Relaxed structures from a DFT study of a regular C-C bond near the interface of SiO2 on the polar faces of 4H-SiC (model 4)

They can include metastable forms and reference structures, such as a clean host or a free molecule. Learned potentials proposed many of the starting structures, and made any amorphous part.

A reaction's end (C92ClH9O62Si118), relaxed in r2SCAN:
282
Lattice="11.0972 0 0 -0.4268 11.089 0 -0.2095 -0.4619 25.8273" pbc="T T T"
C 8.881 4.11 0.639
C 10.212 9.207 0.553
C 1.641 0.386 0.701
C 9.733 1.115 0.709
C 6.708 1.91 0.681
C 0.758 3.322 0.698
C 7.173 9.959 0.683
C 4.177 10.659 0.735
C 3.765 2.568 0.817
C 5.917 4.709 0.798
C 2.942 5.528 0.765
C -0.049 6.271 0.751
C 8.042 7.026 0.782
C 5.067 7.73 0.817
C 2.178 8.553 0.76
Si 6.311 0.147 1.249
Si 8.917 10.452 1.249
Si 0.347 1.601 1.33
Si 8.446 2.364 1.288
Si 2.475 3.811 1.339
Si 10.59 4.561 1.328
Si 4.641 6 1.348
Si 1.675 6.781 1.292
Si 9.766 7.513 1.299
Si 0.801 9.741 1.303
Si 3.345 0.836 1.363
Si 7.624 5.297 1.359
Si 6.767 8.233 1.372
Si 5.442 3.05 1.504
Si 3.838 8.965 1.504
C 6.346 0.125 3.189
C 0.359 1.594 3.222
C 8.467 2.344 3.203
C 2.486 3.809 3.241
C 10.598 4.553 3.224
C 1.658 6.786 3.208
C 9.761 7.52 3.208
C 0.792 9.721 3.206
C 8.909 10.458 3.174
C 3.351 0.842 3.254
C 5.474 3.056 3.339
C 7.621 5.29 3.251
C 4.653 6.014 3.252
C 6.773 8.253 3.257
C 3.807 8.982 3.339
Si 9.746 1.1 3.828
Si 2.928 5.538 3.848
Si -0.057 6.287 3.833
Si 10.18 9.235 3.836
Si 7.199 9.983 3.836
Si 1.638 0.358 3.851
Si 6.776 1.83 3.873
Si 3.756 2.57 3.895
Si 0.779 3.321 3.852
Si 8.899 4.058 3.859
Si 5.922 4.795 3.897
Si 8.059 7.021 3.86
Si 5.083 7.739 3.901
Si 2.072 8.494 3.869
Si 4.226 10.724 3.882
C 1.641 0.361 5.74
C 9.746 1.101 5.73
C 0.78 3.319 5.738
C 8.899 4.054 5.75
C 2.926 5.541 5.735
C -0.063 6.281 5.727
C 8.052 7.017 5.75
C 10.178 9.24 5.731
C 7.197 9.984 5.738
C 6.775 1.836 5.765
C 3.771 2.575 5.77
C 5.922 4.798 5.773
C 5.072 7.753 5.774
C 2.068 8.5 5.751
C 4.22 10.723 5.765
Si 8.049 0.609 6.392
Si 5.066 1.351 6.4
Si 2.058 2.093 6.373
Si 10.175 2.822 6.378
Si 7.2 3.562 6.397
Si 4.205 4.306 6.373
Si 1.215 5.046 6.356
Si 9.329 5.78 6.371
Si 6.344 6.522 6.394
Si 3.355 7.264 6.373
Si 0.359 8.006 6.368
Si 8.471 8.747 6.369
Si 5.496 9.487 6.393
Si 2.506 10.227 6.376
Si 10.602 10.964 6.365
C 1.216 5.048 8.241
C -0.066 -0.118 8.26
C 8.044 0.613 8.296
C 5.066 1.35 8.3
C 2.059 2.103 8.256
C 10.173 2.821 8.283
C 7.199 3.565 8.301
C 4.207 4.303 8.254
C 9.323 5.779 8.267
C 6.331 6.524 8.28
C 3.357 7.264 8.258
C 0.359 8.008 8.263
C 8.466 8.747 8.266
C 5.495 9.49 8.297
C 2.511 10.23 8.269
Si 1.651 0.38 8.869
Si 9.748 1.095 8.92
Si 6.769 1.846 8.937
Si 3.767 2.582 8.873
Si 0.781 3.337 8.889
Si 8.909 4.058 8.923
Si 5.905 4.798 8.894
Si 2.927 5.532 8.86
Si -0.062 6.271 8.871
Si 8.037 7.013 8.88
Si 5.055 7.764 8.905
Si 2.081 8.497 8.87
Si 10.172 9.249 8.874
Si 7.204 9.98 8.926
Si 4.212 10.715 8.932
C 1.659 0.389 10.733
C 3.758 2.579 10.74
C 2.929 5.522 10.726
C -0.057 6.271 10.745
C 2.086 8.493 10.741
C 10.177 9.252 10.749
C 9.741 1.091 10.828
C 0.773 3.347 10.779
C 8.911 4.061 10.837
C 5.893 4.796 10.781
C 8.03 7.008 10.752
C 5.053 7.772 10.802
C 7.21 9.985 10.836
C 6.765 1.856 10.861
C 4.217 10.716 10.853
Si 1.662 6.754 11.34
Si 9.757 7.511 11.318
Si 0.809 9.743 11.315
Si 3.352 0.884 11.429
Si 0.369 1.61 11.375
Si 5.424 3.078 11.398
Si 2.492 3.804 11.384
Si 7.598 5.282 11.409
Si 4.608 6.04 11.384
Si 6.774 8.252 11.416
Si 6.364 0.125 11.482
Si 8.488 2.341 11.481
Si 10.618 4.586 11.484
Si 3.756 8.984 11.47
Si 8.923 10.446 11.507
C 9.75 7.506 13.135
C 0.851 9.77 13.134
C 0.392 1.615 13.21
C 1.697 6.707 13.183
C 5.1 3.154 13.296
C 2.565 3.709 13.279
C 7.556 5.254 13.297
C 4.579 6.065 13.258
C 6.787 8.226 13.307
C 6.401 0.091 13.411
C 3.387 1.044 13.36
C 8.56 2.354 13.415
C 3.741 9.003 13.439
C 10.64 4.614 13.492
C 8.952 10.411 13.552
Si 1.638 0.371 13.831
H 5.704 2.368 13.784
C 3.66 2.649 13.757
Si 8.108 7 13.811
Si 5.786 4.838 13.905
Si 2.91 5.476 13.883
Si 0.006 6.484 13.931
Si 5.081 7.733 13.92
Si 1.904 8.435 13.91
Si 10.374 9.101 13.929
Si 9.915 1.092 14.04
Si 0.839 3.28 13.958
Si 8.88 4.129 14.046
Si 4.192 10.774 13.998
Si 7.194 9.868 14.087
Si 7.167 1.554 14.198
H 3.655 2.653 14.851
C 0.392 8.021 15.138
O 1.213 0.18 15.392
O 8.434 6.988 15.421
O 5.658 4.929 15.532
O 2.833 5.417 15.517
O 5.39 7.536 15.527
O 10.134 1.319 15.62
O 0.918 3.002 15.568
O 4.317 10.605 15.614
O 7.084 1.891 15.749
O 8.608 4.371 15.661
O 6.825 9.848 15.715
H 0.388 8.099 16.218
Si 0.659 1.503 16.263
Si 8.462 5.773 16.503
Si 5.613 6.249 16.51
Si 5.49 10.177 16.644
Cl 2.878 1.493 16.989
Si 2.913 5.53 17.137
O 7.046 6.06 17.297
Si 6.782 1.831 17.368
O 9.789 5.794 17.407
O 4.301 6.354 17.446
O 1.448 6.13 17.518
O 6.291 0.331 17.598
O 5.602 2.885 17.628
O 0.184 1.444 17.8
O 4.898 9.171 17.784
O 3.256 4.225 18.019
Si -0.008 6.247 18.243
O 8.053 2.001 18.353
O -0.318 7.803 18.591
Si 4.519 3.464 18.696
Si 0.198 0.899 19.294
Si 4.61 9.627 19.335
O 10.475 10.396 19.271
O 4.004 -0.233 19.484
O 0.063 5.268 19.551
O 3.869 2.374 19.652
O 5.48 4.359 19.685
Si -0.004 8.97 19.672
O 1.598 9.055 19.808
Si 8.531 1.982 19.924
O 10.139 1.787 20.033
O 6.018 9.966 19.995
O 1.624 0.998 20.056
Si 3.237 1.006 20.174
O 2.256 6.504 20.236
O 4.044 8.388 20.222
O 7.954 3.398 20.503
Si 2.542 8.049 20.652
O 7.933 0.769 20.829
Si 1.106 5.469 20.756
Si 6.451 3.9 20.906
O 8.291 9.286 20.974
O -0.499 8.439 21.125
Si 7.081 10.332 21.113
O 1.843 4.169 21.388
O 5.803 2.607 21.622
O 8.559 6.741 21.737
O 3.632 1.054 21.773
Si 9.165 8.24 21.819
O 6.514 5.142 21.938
O 0.415 6.162 22.05
O 2.16 8.213 22.236
Si 4.558 2.14 22.518
O 6.536 10.043 22.612
Si 7.487 6.101 22.778
Si 2.451 4.368 22.897
O 3.775 3.485 22.98
Si 1.405 7.014 23.045
O 2.633 5.945 23.316
O 6.638 7.365 23.42
O 9.184 8.535 23.428
Si 6.241 8.931 23.748
O 5.197 1.519 23.888
O 8.254 5.172 23.907
O 7.648 2.54 24.043
O 4.635 9.01 23.958
O 2.968 -0.353 24.139
O 1 1.428 24.1
O 10.112 3.227 24.086
O 1.45 3.936 24.067
O -0.022 10.051 24.07
O 0.339 7.457 24.186
Si 10.381 8.668 24.519
Si 8.65 3.717 24.574
Si 1.471 -0.002 24.669
Si 0.47 2.84 24.677
Si 6.264 2.265 24.849
Si 3.463 9.619 24.871
O 7.034 9.478 25.057
O 5.737 3.828 25.209
O 2.451 8.323 25.201
H 9.528 0.663 25.436
H 2.769 5.077 25.502
H -0.264 5.793 25.484
H 7.795 6.568 25.519
H 3.623 2.117 25.551
H 4.798 7.275 25.552

A reaction's end (C92ClH9O62Si118), relaxed in r2SCAN:
282
Lattice="11.0972 0 0 -0.4268 11.089 0 -0.2095 -0.4619 25.8273" pbc="T T T"
C 8.888 4.114 0.648
C 10.216 9.21 0.556
C 1.648 0.388 0.706
C 9.739 1.117 0.715
C 6.716 1.915 0.684
C 0.766 3.324 0.706
C 7.179 9.962 0.684
C 4.183 10.66 0.739
C 3.771 2.569 0.824
C 5.923 4.713 0.809
C 2.947 5.528 0.773
C -0.044 6.273 0.756
C 8.046 7.028 0.79
C 5.072 7.731 0.821
C 2.184 8.555 0.759
Si 6.317 0.149 1.254
Si 0.352 1.602 1.338
Si 8.453 2.366 1.297
Si 10.596 4.563 1.339
Si 1.68 6.782 1.299
Si 9.77 7.515 1.306
Si 0.807 9.742 1.307
Si 8.921 10.455 1.257
Si 3.351 0.836 1.372
Si 2.481 3.811 1.351
Si 7.629 5.3 1.371
Si 4.645 6.002 1.359
Si 6.77 8.234 1.378
Si 5.446 3.052 1.512
Si 3.843 8.965 1.51
C 6.346 0.123 3.193
C 0.361 1.592 3.228
C 8.468 2.343 3.209
C 2.488 3.806 3.25
C 10.601 4.551 3.232
C 1.66 6.783 3.214
C 9.762 7.518 3.213
C 0.793 9.719 3.21
C 8.91 10.455 3.18
C 3.352 0.84 3.261
C 5.474 3.054 3.345
C 7.622 5.288 3.26
C 4.653 6.012 3.26
C 6.773 8.251 3.261
C 3.807 8.98 3.343
Si 9.747 1.098 3.836
Si -0.056 6.284 3.842
Si 10.181 9.232 3.844
Si 7.199 9.98 3.842
Si 1.639 0.356 3.86
Si 6.776 1.827 3.881
Si 3.756 2.567 3.905
Si 0.78 3.318 3.863
Si 8.901 4.055 3.868
Si 5.921 4.792 3.906
Si 2.929 5.535 3.859
Si 8.058 7.019 3.868
Si 5.082 7.737 3.909
Si 2.073 8.491 3.877
Si 4.226 10.72 3.889
C 1.638 0.357 5.748
C 9.744 1.096 5.735
C 0.778 3.312 5.748
C 2.923 5.534 5.746
C -0.065 6.275 5.734
C 10.175 9.235 5.737
C 7.192 9.977 5.741
C 6.771 1.83 5.769
C 3.767 2.569 5.778
C 8.898 4.048 5.756
C 5.918 4.791 5.78
C 8.048 7.012 5.755
C 5.067 7.746 5.781
C 2.064 8.493 5.758
C 4.215 10.716 5.77
Si 8.046 0.601 6.396
Si 5.061 1.343 6.407
Si 2.057 2.086 6.388
Si 10.172 2.816 6.389
Si 7.196 3.555 6.404
Si 4.202 4.298 6.387
Si 1.211 5.039 6.368
Si 9.326 5.776 6.378
Si 6.34 6.515 6.403
Si 3.35 7.257 6.385
Si 0.355 8 6.378
Si 8.467 8.742 6.376
Si 5.491 9.479 6.4
Si 2.499 10.22 6.386
Si 10.598 10.959 6.375
C 11.023 -0.125 8.268
C 8.037 0.601 8.293
C 5.057 1.337 8.301
C 2.057 2.093 8.274
C 10.169 2.813 8.292
C 7.193 3.554 8.301
C 4.202 4.29 8.268
C 1.209 5.037 8.254
C 9.316 5.773 8.271
C 6.323 6.513 8.287
C 3.346 7.253 8.271
C 0.349 7.999 8.271
C 8.457 8.739 8.27
C 5.483 9.478 8.302
C 2.496 10.219 8.277
Si 1.64 0.371 8.886
Si 9.736 1.087 8.927
Si 6.761 1.832 8.934
Si 3.77 2.57 8.897
Si 0.777 3.325 8.907
Si 8.902 4.052 8.927
Si 5.901 4.783 8.907
Si 2.92 5.518 8.876
Si -0.071 6.261 8.88
Si 8.028 7.007 8.887
Si 5.046 7.751 8.914
Si 2.068 8.487 8.884
Si 10.163 9.242 8.884
Si 7.191 9.971 8.93
Si 4.197 10.702 8.936
C 2.92 5.502 10.744
C 1.639 0.38 10.755
C 9.721 1.084 10.831
C 6.755 1.833 10.829
C 3.768 2.56 10.771
C 0.771 3.331 10.802
C 8.902 4.057 10.831
C 5.891 4.775 10.791
C -0.069 6.258 10.755
C 8.018 7.004 10.756
C 5.039 7.752 10.809
C 2.064 8.478 10.758
C 10.163 9.244 10.759
C 7.188 9.973 10.834
C 4.191 10.695 10.848
Si 9.743 7.502 11.323
Si 0.79 9.736 11.338
Si 3.337 0.864 11.444
Si 0.34 1.598 11.395
Si 5.448 3.049 11.44
Si 2.5 3.777 11.409
Si 7.592 5.279 11.414
Si 4.606 6.015 11.395
Si 1.649 6.735 11.353
Si 6.757 8.244 11.427
Si 6.332 0.112 11.482
Si 8.454 2.34 11.476
Si 10.607 4.571 11.488
Si 3.74 8.961 11.472
Si 8.895 10.436 11.503
C 9.735 7.498 13.14
C 0.308 1.602 13.245
C 1.683 6.677 13.2
C 0.826 9.77 13.169
C 2.607 3.656 13.312
C 7.553 5.269 13.3
C 4.584 6.017 13.27
C 6.764 8.239 13.319
C 6.329 0.115 13.388
C 3.359 1.008 13.384
C 8.421 2.361 13.391
C 5.288 3.004 13.356
C 3.716 8.956 13.437
C 10.634 4.591 13.5
C 8.902 10.407 13.525
C 3.75 2.573 13.775
Si 8.085 7.009 13.819
Si 1.59 0.382 13.855
Si 5.799 4.765 13.897
Si 2.917 5.443 13.883
Si -0.015 6.466 13.936
Si 5.073 7.7 13.924
Si 1.885 8.412 13.918
Si 10.334 9.095 13.931
Si 9.722 1.112 13.966
Si 6.701 1.862 14.016
Si 0.837 3.257 13.955
Si 8.847 4.105 14.022
Si 4.171 10.725 13.97
Si 7.13 9.932 14.063
H 3.743 2.6 14.862
C 0.365 8.007 15.147
O 8.426 6.979 15.431
O 1.188 0.277 15.458
O 5.647 4.896 15.53
O 2.82 5.387 15.525
O 5.368 7.505 15.541
O 9.893 1.278 15.604
O 6.88 1.967 15.649
O 0.856 2.94 15.594
O 4.272 10.537 15.6
O 8.611 4.352 15.653
O 6.806 9.867 15.706
Si 0.318 1.485 16.148
H 0.364 8.076 16.228
Si 8.461 5.75 16.492
Si 5.617 6.211 16.502
Si 5.482 10.196 16.625
Cl 3.308 1.362 16.901
Si 2.914 5.515 17.132
H 2.798 2.499 17.244
Si 6.762 1.873 17.261
O 7.047 6.026 17.297
O 9.789 5.768 17.407
O 1.454 6.1 17.538
O 4.314 6.293 17.473
O 6.228 0.387 17.555
O 0.386 1.447 17.736
O 5.689 2.986 17.727
O 4.901 9.197 17.786
O 3.249 4.147 17.967
O 8.086 1.968 18.218
Si -0.015 6.229 18.243
O -0.318 7.789 18.584
Si 4.56 3.514 18.748
Si 0.23 0.897 19.239
O 10.508 10.4 19.199
Si 4.62 9.633 19.337
O 4.006 -0.229 19.518
O 3.861 2.373 19.612
O 0.062 5.261 19.561
Si 0.009 8.969 19.643
Si 8.52 1.975 19.798
O 5.411 4.441 19.779
O 1.612 9.047 19.777
O 10.141 1.798 19.893
O 1.641 1.013 20.028
O 6.024 9.976 19.997
Si 3.253 1.018 20.202
O 2.261 6.501 20.233
O 4.053 8.387 20.215
O 7.921 3.389 20.375
Si 2.55 8.049 20.641
O 7.959 0.779 20.755
Si 1.106 5.476 20.764
Si 6.467 3.911 20.907
O 8.308 9.305 20.957
O -0.484 8.476 21.108
Si 7.1 10.353 21.097
O 1.844 4.177 21.398
O 5.822 2.605 21.607
O 8.591 6.761 21.734
O 3.629 1.1 21.79
Si 9.183 8.265 21.811
O 6.588 5.124 21.958
O 0.417 6.183 22.048
O 2.162 8.225 22.221
Si 4.58 2.174 22.53
O 6.565 10.071 22.605
Si 7.531 6.12 22.789
Si 2.463 4.385 22.904
O 3.809 3.531 22.967
Si 1.408 7.034 23.045
O 2.633 5.963 23.315
O 6.661 7.384 23.403
O 9.197 8.562 23.418
Si 6.261 8.952 23.741
O 5.213 1.543 23.891
O 8.297 5.199 23.924
O 7.659 2.568 24.043
O 4.652 9.03 23.95
O 2.979 -0.349 24.141
O 1.016 1.434 24.105
O 10.129 3.238 24.092
O 1.475 3.933 24.074
O -0.012 10.062 24.074
O 0.341 7.471 24.184
Si 10.385 8.683 24.524
Si 8.67 3.733 24.587
Si 1.483 0.004 24.678
Si 0.485 2.845 24.687
Si 6.281 2.282 24.86
Si 3.476 9.622 24.874
O 7.048 9.485 25.057
O 5.747 3.841 25.218
O 2.462 8.324 25.197
H 9.533 0.665 25.442
H 2.776 5.075 25.511
H -0.259 5.793 25.489
H 7.797 6.566 25.527
H 3.627 2.118 25.558
H 4.802 7.273 25.555

A reaction's end (C92ClH9O62Si118), relaxed in r2SCAN:
282
Lattice="11.0972 0 0 -0.4268 11.089 0 -0.2095 -0.4619 25.8273" pbc="T T T"
C 10.205 9.204 0.547
C 1.638 0.384 0.705
C 9.727 1.115 0.715
C 6.704 1.912 0.686
C 0.757 3.322 0.705
C 8.88 4.11 0.653
C 7.169 9.952 0.691
C 4.173 10.658 0.74
C 3.76 2.567 0.825
C 5.911 4.709 0.808
C 2.935 5.527 0.775
C -0.056 6.27 0.759
C 8.031 7.026 0.791
C 5.06 7.729 0.827
C 2.174 8.553 0.761
Si 6.306 0.146 1.254
Si 0.342 1.6 1.336
Si 8.441 2.363 1.299
Si 10.587 4.56 1.341
Si 1.667 6.781 1.301
Si 9.756 7.512 1.304
Si 0.794 9.739 1.305
Si 8.911 10.45 1.255
Si 3.339 0.835 1.372
Si 2.47 3.81 1.354
Si 7.616 5.297 1.371
Si 4.632 6 1.361
Si 6.758 8.231 1.388
Si 5.434 3.05 1.513
Si 3.831 8.965 1.514
C 6.331 0.126 3.194
C 0.345 1.594 3.227
C 8.451 2.345 3.211
C 10.585 4.552 3.234
C 1.644 6.786 3.216
C 9.745 7.519 3.213
C 0.777 9.721 3.209
C 8.894 10.457 3.178
C 3.337 0.843 3.263
C 5.458 3.057 3.347
C 2.473 3.808 3.253
C 7.604 5.29 3.26
C 4.637 6.014 3.264
C 6.756 8.253 3.269
C 3.792 8.984 3.347
Si 9.729 1.099 3.833
Si -0.073 6.287 3.841
Si 10.164 9.234 3.842
Si 7.182 9.984 3.844
Si 1.623 0.359 3.861
Si 6.759 1.83 3.885
Si 3.741 2.57 3.909
Si 0.764 3.319 3.865
Si 8.882 4.059 3.868
Si 5.904 4.795 3.91
Si 2.913 5.538 3.863
Si 8.041 7.021 3.871
Si 5.065 7.739 3.915
Si 2.056 8.495 3.878
Si 4.21 10.725 3.894
C 9.72 1.101 5.731
C -0.086 6.283 5.734
C 10.154 9.241 5.733
C 7.171 9.986 5.744
C 1.619 0.365 5.75
C 6.75 1.838 5.775
C 3.75 2.577 5.785
C 0.759 3.318 5.75
C 8.874 4.056 5.755
C 5.896 4.797 5.786
C 2.904 5.541 5.751
C 8.025 7.018 5.76
C 5.047 7.752 5.787
C 2.044 8.502 5.758
C 4.197 10.726 5.777
Si 8.022 0.611 6.401
Si 5.041 1.354 6.42
Si 2.041 2.095 6.395
Si 10.147 2.822 6.381
Si 7.173 3.563 6.411
Si 4.182 4.306 6.397
Si 1.19 5.048 6.368
Si 9.305 5.784 6.379
Si 6.317 6.52 6.412
Si 3.328 7.266 6.388
Si 0.334 8.009 6.375
Si 8.445 8.751 6.376
Si 5.471 9.486 6.405
Si 2.48 10.228 6.387
Si 10.575 10.966 6.367
C 10.994 -0.113 8.254
C 8.007 0.615 8.303
C 5.036 1.355 8.323
C 2.041 2.108 8.285
C 10.133 2.821 8.276
C 7.166 3.566 8.312
C 4.179 4.304 8.284
C 1.183 5.049 8.251
C 9.291 5.785 8.27
C 6.296 6.519 8.302
C 3.32 7.268 8.273
C 0.326 8.014 8.268
C 8.431 8.755 8.268
C 5.46 9.487 8.305
C 2.476 10.233 8.277
Si 1.608 0.379 8.873
Si 9.71 1.098 8.922
Si 3.755 2.59 8.93
Si 0.735 3.333 8.887
Si 8.876 4.064 8.924
Si 5.876 4.787 8.931
Si 2.892 5.537 8.877
Si -0.094 6.276 8.876
Si 8.004 7.024 8.883
Si 5.018 7.763 8.923
Si 2.042 8.504 8.887
Si 10.137 9.257 8.876
Si 7.163 9.985 8.938
Si 4.18 10.713 8.943
Si 6.739 1.85 8.96
C 1.599 0.387 10.728
C 2.888 5.528 10.741
C -0.094 6.281 10.75
C 7.992 7.032 10.746
C 10.132 9.265 10.748
C 9.698 1.092 10.821
C 3.747 2.591 10.838
C 0.706 3.338 10.761
C 8.871 4.077 10.825
C 5.869 4.782 10.839
C 5.006 7.765 10.818
C 2.035 8.504 10.764
C 7.155 9.992 10.842
C 4.176 10.715 10.85
C 6.744 1.859 10.879
Si 9.718 7.528 11.311
Si 0.75 9.754 11.34
Si 3.288 0.855 11.413
Si 0.313 1.603 11.386
Si 2.405 3.814 11.367
Si 7.583 5.315 11.411
Si 4.577 6.029 11.414
Si 1.621 6.762 11.357
Si 6.724 8.263 11.428
Si 6.314 0.14 11.517
Si 8.471 2.357 11.498
Si 5.448 3.058 11.522
Si 10.564 4.598 11.474
Si 3.711 8.99 11.48
Si 8.865 10.45 11.502
C 9.723 7.535 13.123
C 0.306 1.59 13.24
C 2.28 3.727 13.209
C 1.664 6.707 13.204
C 0.753 9.759 13.18
C 3.186 0.928 13.277
C 7.6 5.37 13.276
C 4.562 6.019 13.29
C 6.726 8.259 13.319
C 6.327 0.179 13.431
C 8.583 2.379 13.403
C 3.683 9.017 13.437
H 4.041 2.802 13.507
C 10.539 4.664 13.482
C 8.87 10.411 13.52
C 5.81 3.143 13.626
C 3.065 2.467 13.711
Si 1.552 0.344 13.844
Si 8.093 7.077 13.809
Si 0.646 3.317 13.93
Si 2.867 5.426 13.865
Si -0.042 6.499 13.925
Si 5.017 7.754 13.934
Si 1.853 8.438 13.926
Si 10.289 9.1 13.935
Si 9.793 1.079 13.988
Si 8.827 4.173 14.035
Si 5.935 4.955 13.96
Si 4.126 10.815 14.001
Si 7.096 9.948 14.066
Si 7.004 1.828 14.156
H 2.894 2.446 14.773
C 0.33 8.023 15.156
Cl 5.01 2.567 15.309
O 8.418 7.063 15.423
O 1.493 0.458 15.5
O 2.864 5.35 15.497
O 10.072 1.104 15.618
O 0.74 3.04 15.574
O 5.806 5.167 15.566
O 5.268 7.669 15.568
O 4.196 10.577 15.634
O 7.501 1.759 15.747
O 8.562 4.448 15.663
O 6.77 9.871 15.699
Si 0.445 1.532 16.162
H 0.326 8.071 16.238
Si 8.446 5.856 16.513
Si 5.631 6.427 16.571
Si 5.44 10.194 16.61
Si 2.987 5.447 17.102
Si 7.018 1.75 17.298
O 9.802 5.82 17.395
O 7.073 6.253 17.368
O 6.189 0.397 17.521
O 1.503 5.965 17.54
O 4.291 6.368 17.487
O 0.548 1.498 17.752
O 6.013 2.946 17.755
O 3.484 4.058 17.787
O 4.978 9.165 17.803
Si 0.036 6.211 18.219
O 8.267 1.716 18.331
O -0.195 7.791 18.538
Si 4.735 3.43 18.629
Si 0.335 0.907 19.237
O -0.498 10.409 19.162
Si 4.658 9.621 19.338
O 3.974 -0.303 19.4
O 3.999 2.235 19.384
O 0.069 5.278 19.564
Si 0.07 8.967 19.62
O 5.477 4.37 19.738
O 1.662 9.041 19.824
Si 8.651 1.901 19.9
O 1.729 1.018 20.038
O 10.276 1.789 19.963
O 6 10.127 20.031
Si 3.339 0.984 20.118
O 2.3 6.494 20.241
O 4.116 8.384 20.251
O 7.999 3.331 20.368
Si 2.604 8.036 20.666
Si 1.124 5.482 20.758
O 8.121 0.736 20.906
Si 6.535 3.868 20.873
O 8.244 9.202 20.923
O -0.494 8.474 21.059
Si 7.124 10.334 21.134
O 1.847 4.17 21.385
O 5.891 2.574 21.591
O 3.737 1.08 21.698
O 8.632 6.71 21.739
Si 9.19 8.228 21.782
O 6.63 5.089 21.92
O 0.438 6.189 22.042
O 2.203 8.204 22.246
Si 4.633 2.157 22.492
O 6.581 10.038 22.63
Si 7.546 6.091 22.775
O 3.834 3.505 22.906
Si 2.483 4.357 22.885
Si 1.429 7.017 23.056
O 2.645 5.931 23.321
O 6.664 7.352 23.382
O 9.212 8.552 23.386
Si 6.262 8.913 23.749
O 5.224 1.535 23.876
O 8.288 5.186 23.935
O 4.654 9.01 23.961
O 2.981 -0.349 24.138
O 0.988 1.413 24.105
O 7.663 2.557 24.055
O 10.136 3.253 24.095
O 1.512 3.887 24.064
O 0 10.038 24.068
O 0.347 7.45 24.186
Si 10.386 8.664 24.51
Si 8.671 3.726 24.595
Si 1.48 -0.008 24.676
Si 0.488 2.836 24.684
Si 6.277 2.277 24.86
Si 3.473 9.617 24.873
O 7.052 9.433 25.067
O 5.733 3.833 25.216
O 2.455 8.321 25.199
H 9.52 0.665 25.442
H 2.761 5.073 25.512
H -0.271 5.79 25.491
H 7.775 6.568 25.529
H 3.616 2.119 25.558
H 4.792 7.273 25.562
